Relaxed point defects in TaTi2MoC4 (P63/mmc)

Each is one defect in a periodic cell, named by the atoms that it adds and removes. Nearby atoms may have rearranged, and its site needn't be the most stable one. Unless it was free, the lattice is the bulk crystal's, which may come from another functional.

Cu in place of one Ti atom (C56CuMo14Ta14Ti27), relaxed in r2SCAN:
112
Lattice="-1.5301 -7.9506 0 -6.1204 5.3004 0 12.2407 10.6008 -20.4549" pbc="T T T"
Ta 4.612 7.958 -20.431
Ta 7.638 7.964 -20.431
Ta 10.713 7.953 -20.447
Ta 6.119 10.581 -20.431
C 7.653 4.418 -19.153
C 6.12 7.012 -19.186
C 4.544 9.749 -19.185
C 7.704 9.744 -19.186
C 9.173 7.076 -19.129
C 10.725 9.723 -19.129
C 6.12 12.356 -19.129
Cu 6.123 8.836 -18.06
Ti 9.217 3.534 -17.862
Ti 4.6 6.212 -17.857
Ti 7.637 6.214 -17.86
Ti 9.156 8.827 -17.858
Ti 4.613 11.465 -17.859
Ti 7.635 11.456 -17.86
C 7.646 2.65 -16.617
C 3.062 5.301 -16.612
C 6.126 5.307 -16.618
C 9.187 5.295 -16.618
C 4.576 7.942 -16.6
C 7.668 7.941 -16.6
C 6.123 10.619 -16.6
Mo 6.118 1.768 -15.353
Mo 6.125 7.07 -15.353
Mo 4.593 9.714 -15.353
Mo 4.596 4.437 -15.318
Mo 7.652 4.418 -15.336
Mo 3.044 7.061 -15.318
Mo 3.077 12.356 -15.318
C 4.593 2.654 -14.068
C 6.127 5.313 -14.059
C 1.519 7.949 -14.059
C 7.654 7.95 -14.068
C 4.59 7.951 -14.068
C 3.07 10.592 -14.059
C 3.062 5.301 -14.049
Ti 4.592 0.885 -12.813
Ti 3.063 3.535 -12.805
Ti 6.123 3.536 -12.805
Ti 1.531 6.185 -12.805
Ti 4.593 6.186 -12.805
Ti 3.061 8.836 -12.805
Ti 1.532 11.485 -12.804
C 4.593 -0.881 -11.546
C 3.063 1.767 -11.545
C 1.533 4.418 -11.542
C 4.593 4.419 -11.542
C 0 7.068 -11.545
C 3.062 7.068 -11.542
C 1.532 9.719 -11.545
Ta 3.064 0 -10.228
Ta -1.528 2.651 -10.228
Ta 1.532 2.651 -10.227
Ta 4.591 2.651 -10.229
Ta 0.003 5.304 -10.228
Ta 3.062 5.302 -10.227
Ta 1.533 7.954 -10.227
C 3.063 -1.765 -8.91
C 1.532 0.885 -8.91
C 4.593 0.885 -8.91
C 0.003 3.535 -8.91
C 3.063 3.535 -8.911
C 1.532 6.185 -8.91
C 0.002 8.835 -8.911
Ti 3.063 -3.532 -7.661
Ti 1.532 -0.883 -7.659
Ti 0.003 1.767 -7.657
Ti 3.062 1.767 -7.658
Ti -1.527 4.418 -7.657
Ti 1.533 4.418 -7.658
Ti 0.002 7.068 -7.658
C 1.532 -2.649 -6.39
C -3.057 0.002 -6.39
C 0.003 0.002 -6.388
C 3.063 0.002 -6.388
C -1.528 2.653 -6.39
C 1.533 2.652 -6.388
C 0.003 5.302 -6.388
Mo 1.534 -4.414 -5.112
Mo 0.002 -1.765 -5.107
Mo -1.528 0.886 -5.112
Mo 1.533 0.886 -5.107
Mo -3.057 3.534 -5.112
Mo 0.002 3.536 -5.107
Mo -1.527 6.186 -5.107
C 0.005 -5.299 -3.832
C -1.528 -2.648 -3.83
C -3.057 0.003 -3.835
C 0.001 0.005 -3.831
C -4.587 2.652 -3.835
C -1.529 2.652 -3.835
C -3.059 5.3 -3.831
Ti -3.061 -3.529 -2.577
Ti 0 -3.535 -2.576
Ti -4.587 -0.888 -2.559
Ti -1.524 -0.882 -2.576
Ti -3.058 1.768 -2.588
Ti 0.008 1.772 -2.56
Ti -4.595 4.422 -2.559
C -1.531 -4.414 -1.311
C -6.118 -1.765 -1.311
C -3.055 -1.763 -1.311
C 0.002 -1.769 -1.311
C -4.586 0.881 -1.315
C -1.525 0.888 -1.315
C -3.062 3.536 -1.314
Ta -3.077 -5.277 0
Ta -3.031 0.007 0
Ta -4.599 2.624 0.001

Cu in place of one Ta atom (C56CuMo14Ta13Ti28), relaxed in r2SCAN:
112
Lattice="-1.5301 -7.9506 0 -6.1204 5.3004 0 12.2407 10.6008 -20.4549" pbc="T T T"
Ta 9.197 5.264 -20.449
Ta 7.611 7.954 -20.449
Ta 10.734 7.983 -20.449
C 7.66 4.405 -19.148
C 6.162 7.041 -19.123
C 9.181 7.067 -19.141
C 7.635 9.715 -19.149
C 10.667 9.694 -19.124
C 4.592 9.766 -19.124
C 6.126 12.381 -19.148
Ti 9.193 3.521 -17.91
Ti 4.596 6.201 -17.91
Ti 7.669 6.165 -17.855
Ti 6.104 8.828 -17.909
Ti 9.157 8.826 -17.856
Ti 4.598 11.509 -17.856
Ti 7.651 11.484 -17.897
C 7.647 2.647 -16.624
C 3.06 5.307 -16.622
C 6.124 5.298 -16.624
C 9.187 5.297 -16.622
C 7.645 7.946 -16.622
C 4.59 7.95 -16.633
C 6.12 10.604 -16.624
Mo 3.058 7.067 -15.353
Mo 6.121 7.065 -15.352
Mo 4.591 9.718 -15.352
Mo 6.117 1.767 -15.347
Mo 4.592 4.418 -15.347
Mo 7.651 4.414 -15.347
Mo 3.06 12.367 -15.341
C 4.589 2.652 -14.068
C 3.063 5.301 -14.068
C 6.122 5.3 -14.069
C 1.528 7.948 -14.069
C 4.59 7.951 -14.071
C 7.648 7.952 -14.068
C 3.059 10.598 -14.068
Ti 4.59 0.884 -12.801
Ti 3.06 3.534 -12.799
Ti 6.121 3.534 -12.798
Ti 1.531 6.184 -12.8
Ti 4.591 6.185 -12.801
Ti 3.061 8.834 -12.801
Ti 1.53 11.485 -12.8
C 4.59 -0.883 -11.547
C 3.06 1.766 -11.547
C 1.53 4.417 -11.546
C 4.591 4.417 -11.547
C 0 7.067 -11.546
C 3.06 7.067 -11.547
C 1.53 9.717 -11.546
Ta 3.06 0 -10.228
Ta 4.59 2.65 -10.227
Ta 1.529 2.65 -10.227
Ta 0.001 5.301 -10.228
Ta 3.061 5.3 -10.228
Ta 6.12 5.3 -10.227
Ta 1.53 7.95 -10.227
C 3.06 -1.766 -8.909
C 1.53 0.883 -8.908
C 4.591 0.883 -8.909
C 0 3.534 -8.908
C 3.06 3.533 -8.909
C 1.53 6.184 -8.908
C 0 8.834 -8.908
Ti 3.06 -3.535 -7.655
Ti 1.53 -0.883 -7.654
Ti -0.001 1.766 -7.654
Ti 3.059 1.766 -7.655
Ti -1.53 4.416 -7.656
Ti 1.53 4.417 -7.656
Ti 0 7.066 -7.654
C 1.531 -2.648 -6.387
C -3.058 -0.001 -6.387
C 0 0 -6.384
C 3.062 0.002 -6.386
C 1.528 2.65 -6.387
C -1.532 2.651 -6.386
C 0.001 5.299 -6.387
Mo 1.53 -4.417 -5.114
Mo -0.001 -1.768 -5.103
Mo -1.531 0.885 -5.103
Mo 1.533 0.884 -5.102
Mo -3.061 3.537 -5.108
Mo -0.002 3.532 -5.108
Mo -1.527 6.184 -5.108
C -1.53 -2.653 -3.831
C -3.054 0.005 -3.833
C 0 0.001 -3.822
C 1.531 2.644 -3.833
C -4.596 2.654 -3.833
C -1.534 2.653 -3.831
C -3.057 5.303 -3.83
Ti -0.007 -3.558 -2.599
Ti -3.061 -3.533 -2.557
Ti -4.567 -0.876 -2.599
Ti -3.079 1.785 -2.599
Ti -1.513 -0.878 -2.546
Ti -0.005 1.75 -2.545
Ti -4.603 4.429 -2.545
C -1.536 -4.43 -1.306
C -3.045 -1.765 -1.306
C -0.002 -1.816 -1.331
C -6.077 -1.744 -1.331
C -4.59 0.884 -1.314
C -1.572 0.91 -1.332
C -3.07 3.546 -1.307
Ta -6.143 -0.033 -0.006
Ta -3.021 -0.004 -0.006
Cu 0 0 0
Ta -4.607 2.687 -0.006

Cu in place of one Mo atom (C56CuMo13Ta14Ti28), relaxed in r2SCAN:
112
Lattice="-1.5301 -7.9506 0 -6.1204 5.3004 0 12.2407 10.6008 -20.4549" pbc="T T T"
Ta 7.653 13.252 -20.452
Ta 9.186 5.305 -20.438
Ta 10.71 7.943 -20.441
Ta 4.596 7.952 -20.438
Ta 7.645 7.958 -20.439
Ta 6.128 10.605 -20.438
Ta 9.194 10.605 -20.441
C 7.661 4.426 -19.146
C 6.121 7.07 -19.137
C 9.182 7.07 -19.134
C 4.595 9.72 -19.121
C 7.661 9.723 -19.134
C 10.716 9.716 -19.133
C 6.131 12.37 -19.14
Ti 4.589 6.165 -17.889
Ti 7.638 6.202 -17.891
Ti 9.184 8.834 -17.886
Ti 7.678 11.492 -17.887
Ti 9.202 3.544 -17.837
Ti 6.119 8.861 -17.83
Ti 4.607 11.469 -17.831
C 7.664 2.656 -16.616
C 6.124 5.303 -16.634
C 9.15 5.323 -16.623
C 4.587 7.91 -16.621
C 7.641 7.96 -16.614
C 6.172 10.627 -16.642
C 4.593 13.235 -16.617
Mo 6.122 1.784 -15.339
Mo 4.612 4.409 -15.34
Mo 7.617 4.439 -15.339
Mo 3.055 7.031 -15.34
Mo 6.121 7.043 -15.34
Cu 4.275 9.534 -15.34
Mo 3.047 12.38 -15.34
C 3.062 5.284 -14.064
C 4.587 7.909 -14.058
C 1.543 7.956 -14.065
C 7.64 7.96 -14.067
C 3.027 10.621 -14.058
C 4.64 2.676 -14.039
C 6.123 5.303 -14.046
Ti 4.587 0.909 -12.85
Ti 3.078 3.517 -12.849
Ti 6.147 3.542 -12.793
Ti 1.533 6.185 -12.795
Ti 4.588 6.165 -12.792
Ti 3.08 8.846 -12.845
Ti 1.517 11.504 -12.789
C 3.065 1.769 -11.56
C 4.591 -0.881 -11.543
C 1.531 4.42 -11.547
C 4.6 4.418 -11.54
C 0.01 7.073 -11.546
C 3.065 7.065 -11.547
C 1.54 9.727 -11.535
Ta 4.592 -2.649 -10.23
Ta 3.066 0.001 -10.244
Ta 1.535 2.653 -10.243
Ta 4.597 2.654 -10.243
Ta -0.005 5.308 -10.241
Ta 3.06 5.293 -10.24
Ta 1.542 7.955 -10.239
C 3.065 -1.761 -8.915
C 1.537 0.889 -8.916
C 4.594 0.887 -8.916
C 0.008 3.538 -8.914
C 3.066 3.536 -8.916
C 1.536 6.187 -8.916
C 0.005 8.834 -8.914
Ti 3.066 -3.53 -7.657
Ti 1.536 -0.881 -7.663
Ti 0.007 1.77 -7.657
Ti 3.067 1.769 -7.665
Ti -1.523 4.422 -7.655
Ti 1.537 4.421 -7.662
Ti 0.007 7.07 -7.664
C 1.536 -2.646 -6.393
C -3.053 0.005 -6.392
C 0.006 0.004 -6.393
C 3.066 0.005 -6.393
C -1.524 2.654 -6.392
C 1.536 2.654 -6.392
C 0.006 5.304 -6.393
Mo 1.535 -4.413 -5.114
Mo 0.006 -1.762 -5.115
Mo -1.523 0.888 -5.113
Mo 1.536 0.887 -5.113
Mo -3.054 3.538 -5.114
Mo 0.005 3.537 -5.113
Mo -1.524 6.189 -5.112
C 0.006 -5.296 -3.834
C -1.524 -2.645 -3.834
C -3.055 0.004 -3.834
C 0.006 0.004 -3.833
C -4.584 2.655 -3.835
C -1.524 2.654 -3.832
C -3.054 5.304 -3.833
Ti -3.054 -3.53 -2.564
Ti 0.006 -3.53 -2.571
Ti -4.584 -0.88 -2.563
Ti -1.525 -0.881 -2.564
Ti -3.054 1.771 -2.57
Ti 0.007 1.771 -2.56
Ti -4.584 4.423 -2.571
C -1.523 -4.414 -1.31
C -6.117 -1.763 -1.31
C -3.054 -1.763 -1.31
C 0.005 -1.761 -1.312
C -4.585 0.885 -1.313
C -1.523 0.888 -1.31
C -3.051 3.538 -1.312

Cu in place of one C atom (C55CuMo14Ta14Ti28), relaxed in r2SCAN:
112
Lattice="-1.5301 -7.9506 0 -6.1204 5.3004 0 12.2407 10.6008 -20.4549" pbc="T T T"
Ta 4.593 7.952 -20.445
C 7.635 4.431 -19.164
C 9.183 7.068 -19.156
C 4.588 9.718 -19.15
C 7.673 9.727 -19.164
C 10.716 9.715 -19.15
C 6.12 12.347 -19.163
C 6.125 7.072 -19.15
Ti 9.069 3.607 -17.993
Ti 4.588 6.05 -17.995
Ti 6.242 8.899 -17.994
Ti 7.624 6.218 -17.864
Ti 9.226 8.843 -17.864
Ti 4.579 11.444 -17.864
Ti 7.653 11.486 -17.887
C 7.642 2.645 -16.61
C 6.134 5.294 -16.61
C 9.182 5.314 -16.612
C 7.665 7.946 -16.612
Cu 4.593 7.951 -16.599
C 6.123 10.615 -16.609
C 4.583 13.244 -16.612
Mo 6.094 1.776 -15.332
Mo 4.614 4.437 -15.332
Mo 7.658 4.389 -15.332
Mo 3.062 12.368 -15.322
Mo 2.915 6.982 -15.245
Mo 6.272 6.983 -15.244
Mo 4.591 9.889 -15.244
C 4.592 7.952 -14.188
C 6.148 0.007 -14.013
C 4.608 2.688 -14.026
C 3.055 5.276 -14.013
C 6.147 5.27 -14.026
C 1.492 7.946 -14.026
C 3.044 10.62 -14.013
Ti 4.583 0.878 -12.803
Ti 3.065 3.549 -12.776
Ti 6.122 3.535 -12.787
Ti 1.519 6.181 -12.777
Ti 4.591 6.196 -12.804
Ti 3.073 8.831 -12.805
Ti 1.543 11.477 -12.776
C 4.588 -0.879 -11.532
C 3.063 1.762 -11.531
C 1.532 4.418 -11.516
C 4.591 4.427 -11.53
C -0.005 7.062 -11.529
C 3.067 7.071 -11.532
C 1.541 9.715 -11.529
Ta 4.589 -2.649 -10.223
Ta 3.062 0.002 -10.221
Ta 4.595 2.65 -10.223
Ta 1.536 2.651 -10.22
Ta 0 5.298 -10.22
Ta 3.06 5.305 -10.22
Ta 1.534 7.955 -10.223
C 3.064 -1.766 -8.905
C 1.531 0.884 -8.905
C 4.592 0.886 -8.905
C 0.002 3.534 -8.906
C 3.063 3.536 -8.906
C 1.532 6.185 -8.906
C 0.002 8.835 -8.907
Ti 3.065 -3.531 -7.657
Ti 1.535 -0.884 -7.655
Ti 0.002 1.765 -7.658
Ti 3.061 1.767 -7.654
Ti -1.527 4.42 -7.654
Ti 1.533 4.418 -7.652
Ti 0 7.07 -7.657
C 1.533 -2.648 -6.392
C -3.058 0.001 -6.392
C 0.002 0.001 -6.392
C 3.062 0.002 -6.393
C -1.528 2.652 -6.393
C 1.532 2.652 -6.392
C 0.002 5.302 -6.392
Mo 1.532 -4.415 -5.115
Mo 0.003 -1.765 -5.117
Mo -1.528 0.885 -5.116
Mo 1.532 0.885 -5.116
Mo -3.058 3.536 -5.117
Mo 0.001 3.536 -5.118
Mo -1.527 6.185 -5.117
C -1.528 -2.649 -3.841
C -3.058 0.001 -3.84
C 0.001 0.002 -3.84
C -4.588 2.652 -3.84
C -1.529 2.652 -3.842
C 1.532 2.652 -3.84
C -3.058 5.303 -3.841
Ti -3.059 -3.533 -2.569
Ti 0.003 -3.534 -2.584
Ti -4.586 -0.88 -2.583
Ti -1.527 -0.882 -2.587
Ti -3.061 1.767 -2.582
Ti 0.001 1.769 -2.587
Ti -4.588 4.418 -2.588
C -1.529 -4.415 -1.332
C -6.116 -1.771 -1.329
C -3.058 -1.767 -1.332
C -0.003 -1.764 -1.33
C -4.588 0.884 -1.336
C -1.524 0.888 -1.33
C -3.057 3.537 -1.332
Ta -3.051 -5.301 -0.009
Ta -4.593 -2.655 -0.009
Ta -1.53 -2.643 -0.01
Ta -6.13 0.012 -0.016
Ta -3.06 -0.015 -0.015
Ta -4.573 2.657 -0.016
